Relaxed structures: P-3m1 La2O2Se(0001) on Fm-3m GeTe(100)

6 cells of La2O2Se(0001) on 5 of GeTe(100), with [11-20] along [011]; the film is strained by +3.2% and −0.7% in the plane and −0.9% along its normal. The learned potential PET-MAD placed the film on the substrate, for up to three pairs of terminations. DFT then relaxed up to 6 Å on each side of the interface, with the rest of the substrate held and the rest of the film rigid, and the same atoms of each slab alone.

The interface (40 Ge, 36 La, 36 O, 18 Se and 40 Te atoms), relaxed in r2SCAN+rVV10:
170
Lattice="4.2036 0 0 0 21.0178 0 0 0 56" pbc="T T F"
Te 0.001 4.084 6.548
Te 0.001 8.287 6.548
Te 0.001 12.491 6.548
Te 0.001 16.695 6.548
Te 0.001 20.898 6.548
Ge 2.103 2.268 6.72
Ge 2.103 6.472 6.72
Ge 2.103 10.676 6.72
Ge 2.103 14.879 6.72
Ge 2.103 19.083 6.72
Ge 4.2 0.091 9.382
Ge 4.2 4.295 9.382
Ge 4.2 8.499 9.382
Ge 4.2 12.702 9.382
Ge 4.2 16.906 9.382
Te 2.103 2.001 9.502
Te 2.103 6.205 9.502
Te 2.103 10.408 9.502
Te 2.103 14.612 9.502
Te 2.103 18.815 9.502
Te 0 0 12.524
Ge 2.102 2.102 12.524
Te 0 4.204 12.524
Ge 2.102 6.305 12.524
Te 0 8.407 12.524
Ge 2.102 10.509 12.524
Te 0 12.611 12.524
Ge 2.102 14.713 12.524
Te 0 16.814 12.524
Ge 2.102 18.916 12.524
Ge 0 0 15.497
Te 2.102 2.102 15.497
Ge 0 4.204 15.497
Te 2.102 6.305 15.497
Ge 0 8.407 15.497
Te 2.102 10.509 15.497
Ge 0 12.611 15.497
Te 2.102 14.713 15.497
Ge 0 16.814 15.497
Te 2.102 18.916 15.497
Te 0 0 18.469
Ge 2.102 2.102 18.469
Te 0 4.204 18.469
Ge 2.102 6.305 18.469
Te 0 8.407 18.469
Ge 2.102 10.509 18.469
Te 0 12.611 18.469
Ge 2.102 14.713 18.469
Te 0 16.814 18.469
Ge 2.102 18.916 18.469
Ge 0 0 21.441
Te 2.102 2.102 21.441
Ge 0 4.204 21.441
Te 2.102 6.305 21.441
Ge 0 8.407 21.441
Te 2.102 10.509 21.441
Ge 0 12.611 21.441
Te 2.102 14.713 21.441
Ge 0 16.814 21.441
Te 2.102 18.916 21.441
Te 0 8.41 24.323
Ge 2.103 10.568 24.329
Te 0.001 16.792 24.348
Te 0 4.186 24.447
Ge 2.102 6.513 24.433
Ge 2.103 14.903 24.416
Ge 2.103 2.186 24.48
Te 0.001 12.562 24.522
Te 0 20.953 24.583
Ge 2.103 18.907 24.66
Ge 0.002 4.49 27.166
Te 2.102 6.392 27.197
Ge 0.002 0.256 27.317
Te 2.102 2.139 27.336
Ge 0.004 12.814 27.255
Te 2.103 14.719 27.257
Te 2.101 18.826 27.499
Ge 4.202 8.631 27.776
Ge 4.203 16.854 27.806
Te 2.101 10.604 28.039
O 4.2 8.217 29.573
O 4.2 16.723 29.73
O 4.199 2.655 30.269
O 2.097 5.895 30.345
O 2.097 13.352 30.296
O 2.097 20.336 30.294
La 4.199 19.274 30.549
La 2.098 8.12 30.636
La 4.196 12.235 30.6
La 2.098 15.585 30.598
La 2.097 1.6 30.722
La 4.199 4.904 30.73
Se 2.096 10.821 32.529
Se 2.097 17.882 32.603
Se 4.199 14.44 32.654
Se 4.199 0.341 32.754
Se 2.097 3.826 32.816
Se 4.199 7.33 32.784
La 4.199 2.693 34.746
La 2.097 6.173 34.75
La 4.198 9.676 34.723
La 2.096 13.203 34.733
La 4.198 16.743 34.729
La 2.097 20.234 34.729
O 2.097 1.545 35.359
O 4.199 5.048 35.359
O 2.097 8.551 35.359
O 4.199 12.054 35.359
O 2.097 15.557 35.359
O 4.199 19.06 35.359
O 4.196 2.68 37.111
O 2.094 6.183 37.111
O 4.196 9.686 37.111
O 2.094 13.188 37.111
O 4.196 16.692 37.111
O 2.094 20.195 37.111
La 2.097 1.528 37.734
La 4.199 5.031 37.734
La 2.097 8.534 37.734
La 4.199 12.037 37.734
La 2.097 15.54 37.734
La 4.199 19.043 37.734
Se 4.198 0.361 39.778
Se 2.096 3.864 39.778
Se 4.198 7.367 39.778
Se 2.096 10.87 39.778
Se 4.198 14.373 39.778
Se 2.096 17.875 39.778
La 4.199 2.696 41.823
La 2.097 6.199 41.823
La 4.199 9.702 41.823
La 2.097 13.205 41.823
La 4.199 16.708 41.823
La 2.097 20.211 41.823
O 2.097 1.545 42.446
O 4.199 5.048 42.446
O 2.097 8.551 42.446
O 4.199 12.054 42.446
O 2.097 15.557 42.446
O 4.199 19.06 42.446
O 4.196 2.68 44.198
O 2.094 6.183 44.198
O 4.196 9.686 44.198
O 2.094 13.188 44.198
O 4.196 16.692 44.198
O 2.094 20.195 44.198
La 2.097 1.528 44.821
La 4.199 5.031 44.821
La 2.097 8.534 44.821
La 4.199 12.037 44.821
La 2.097 15.54 44.821
La 4.199 19.043 44.821
Se 4.196 0.374 46.879
Se 2.095 3.877 46.879
Se 4.196 7.38 46.879
Se 2.095 10.883 46.879
Se 4.196 14.386 46.879
Se 2.095 17.889 46.879
La 4.199 2.728 48.94
La 2.097 6.231 48.94
La 4.199 9.734 48.94
La 2.097 13.237 48.94
La 4.199 16.74 48.94
La 2.097 20.243 48.94
O 2.101 1.531 49.473
O 4.203 5.034 49.473
O 2.101 8.537 49.473
O 4.203 12.04 49.473
O 2.101 15.543 49.473
O 4.203 19.046 49.473

The strained slab of P-3m1 La2O2Se(0001) alone (36 La, 36 O and 18 Se atoms), relaxed in r2SCAN+rVV10:
90
Lattice="4.2036 0 0 0 21.0178 0 0 0 33.6" pbc="T T F"
O 4.2 2.69 7.127
O 2.098 6.193 7.127
O 4.2 9.696 7.127
O 2.098 13.199 7.127
O 4.2 16.702 7.127
O 2.098 20.205 7.127
La 2.099 1.504 7.667
La 4.2 5.007 7.667
La 2.099 8.51 7.667
La 4.2 12.013 7.667
La 2.099 15.516 7.667
La 4.2 19.019 7.667
Se 4.201 0.351 9.71
Se 2.099 3.854 9.71
Se 4.201 7.357 9.71
Se 2.099 10.86 9.71
Se 4.201 14.363 9.71
Se 2.099 17.866 9.71
La 4.201 2.698 11.752
La 2.1 6.201 11.752
La 4.201 9.704 11.752
La 2.1 13.207 11.752
La 4.201 16.71 11.752
La 2.1 20.213 11.752
O 2.102 1.549 12.378
O 0 5.052 12.378
O 2.102 8.555 12.378
O 0 12.058 12.378
O 2.102 15.561 12.378
O 0 19.064 12.378
O 4.2 2.684 14.13
O 2.098 6.187 14.13
O 4.2 9.69 14.13
O 2.098 13.193 14.13
O 4.2 16.696 14.13
O 2.098 20.199 14.13
La 2.101 1.532 14.752
La 4.203 5.035 14.752
La 2.101 8.539 14.752
La 4.203 12.041 14.752
La 2.101 15.544 14.752
La 4.203 19.047 14.752
Se 4.202 0.365 16.797
Se 2.101 3.868 16.797
Se 4.202 7.371 16.797
Se 2.101 10.874 16.797
Se 4.202 14.377 16.797
Se 2.101 17.88 16.797
La 4.203 2.7 18.842
La 2.101 6.203 18.842
La 4.203 9.706 18.842
La 2.101 13.209 18.842
La 4.203 16.712 18.842
La 2.101 20.215 18.842
O 2.102 1.549 19.465
O 0 5.052 19.465
O 2.102 8.555 19.465
O 0 12.058 19.465
O 2.102 15.561 19.465
O 0 19.064 19.465
O 4.2 2.684 21.217
O 2.098 6.187 21.217
O 4.2 9.69 21.217
O 2.098 13.193 21.217
O 4.2 16.696 21.217
O 2.098 20.199 21.217
La 2.101 1.532 21.839
La 4.203 5.035 21.839
La 2.101 8.539 21.839
La 4.203 12.041 21.839
La 2.101 15.544 21.839
La 4.203 19.047 21.839
Se 4.201 0.378 23.897
Se 2.099 3.881 23.897
Se 4.201 7.384 23.897
Se 2.099 10.887 23.897
Se 4.201 14.39 23.897
Se 2.099 17.893 23.897
La 0 2.732 25.958
La 2.102 6.236 25.958
La 0 9.738 25.958
La 2.102 13.241 25.958
La 0 16.744 25.958
La 2.102 20.247 25.958
O 2.105 1.535 26.491
O 0.004 5.038 26.491
O 2.105 8.541 26.491
O 0.004 12.044 26.491
O 2.105 15.547 26.491
O 0.004 19.05 26.491
